Relaxed structures: CsSnF2Br

In CsSnF2Br, every F atom was replaced by H or Cl. Each began in the structure of CsSnF2Br, and the atoms and the lattice relaxed within its symmetry.

CsSnF2Br (Cm), relaxed in SOGGA (VASP):
{"group": "Cm", "cell": {"a": 6.989, "b": 7.104, "c": 5.965, "beta": 99.71}, "sites": [["Br", "2a", 0.4721, 0, 0.8064], ["Cs", "2a", 0.4931, 0.5, 0.9851], ["F", "4b", 0.3248, 0.2041, 0.2705], ["Sn", "2a", 0.0374, 0.5, 0.3463]]}

CsSnF2Br (Cm), relaxed in LDA (GPAW):
{"group": "Cm", "cell": {"a": 6.833, "b": 6.881, "c": 5.82, "beta": 104.15}, "sites": [["Br", "2a", 0.4529, 0, 0.8098], ["Cs", "2a", 0.4844, 0.5, 0.9775], ["F", "4b", 0.3321, 0.2078, 0.2669], ["Sn", "2a", 0.0508, 0.5, 0.3576]]}

CsSnH2Br (Cm), relaxed in SOGGA (VASP):
{"group": "Cm", "cell": {"a": 7.054, "b": 7.057, "c": 5.763, "beta": 105.9}, "sites": [["Br", "2a", 0.4373, 0, 0.8079], ["Cs", "2a", 0.4673, 0.5, 0.9705], ["H", "4b", 0.3534, 0.1818, 0.2749], ["Sn", "2a", 0.0408, 0.5, 0.3506]]}

CsSnH2Br (Cm), relaxed in LDA (GPAW):
{"group": "Cm", "cell": {"a": 6.891, "b": 6.876, "c": 5.699, "beta": 106.3}, "sites": [["Br", "2a", 0.4319, 0, 0.8044], ["Cs", "2a", 0.4669, 0.5, 0.9704], ["H", "4b", 0.3541, 0.1856, 0.2745], ["Sn", "2a", 0.0452, 0.5, 0.3548]]}

CsSnH2Br (Cm), relaxed in r2SCAN (GPAW):
{"group": "Cm", "cell": {"a": 7.259, "b": 7.23, "c": 5.956, "beta": 106.34}, "sites": [["Br", "2a", 0.4327, 0, 0.7961], ["Cs", "2a", 0.4663, 0.5, 0.9719], ["H", "4b", 0.3584, 0.1757, 0.2715], ["Sn", "2a", 0.0364, 0.5, 0.3677]]}

CsSnH2Br (Cm), relaxed in HISS (our DFT code):
{"group": "Cm", "cell": {"a": 7.215, "b": 7.255, "c": 5.931, "beta": 105.37}, "sites": [["Br", "2a", 0.4386, 0, 0.8003], ["Cs", "2a", 0.4666, 0.5, 0.968], ["H", "4b", 0.3569, 0.1754, 0.2742], ["Sn", "2a", 0.0331, 0.5, 0.3619]]}

CsSnH2Br (Cm), relaxed in HSE06 (VASP):
{"group": "Cm", "cell": {"a": 7.304, "b": 7.328, "c": 5.962, "beta": 105.56}, "sites": [["Br", "2a", 0.4409, 0, 0.8026], ["Cs", "2a", 0.4672, 0.5, 0.9658], ["H", "4b", 0.3558, 0.1744, 0.2742], ["Sn", "2a", 0.0325, 0.5, 0.3618]]}

CsSnH2Br (Cm), relaxed in PBEsol+D3 (SIESTA):
{"group": "Cm", "cell": {"a": 7.04, "b": 6.931, "c": 5.735, "beta": 107.78}, "sites": [["Br", "2a", 0.4243, 0, 0.7997], ["Cs", "2a", 0.4674, 0.5, 0.9741], ["H", "4b", 0.3563, 0.1872, 0.274], ["Sn", "2a", 0.0478, 0.5, 0.357]]}

CsSnCl2Br (Cm), relaxed in SOGGA (VASP):
{"group": "Cm", "cell": {"a": 7.78, "b": 7.786, "c": 5.853, "beta": 92.26}, "sites": [["Br", "2a", 0.0224, 0.5, 0.8476], ["Cl", "4b", 0.2883, 0.2443, 0.3005], ["Cs", "2a", 0.023, 0, 0.8984], ["Sn", "2a", 0.0302, 0.5, 0.3318]]}

CsSnCl2Br (Cm), relaxed in HSE06 (VASP):
{"group": "Cm", "cell": {"a": 8.117, "b": 8.073, "c": 6.037, "beta": 95.04}, "sites": [["Br", "2a", 0.018, 0.5, 0.8604], ["Cl", "4b", 0.3013, 0.2301, 0.295], ["Cs", "2a", 0.0099, 0, 0.9068], ["Sn", "2a", 0.0218, 0.5, 0.3216]]}
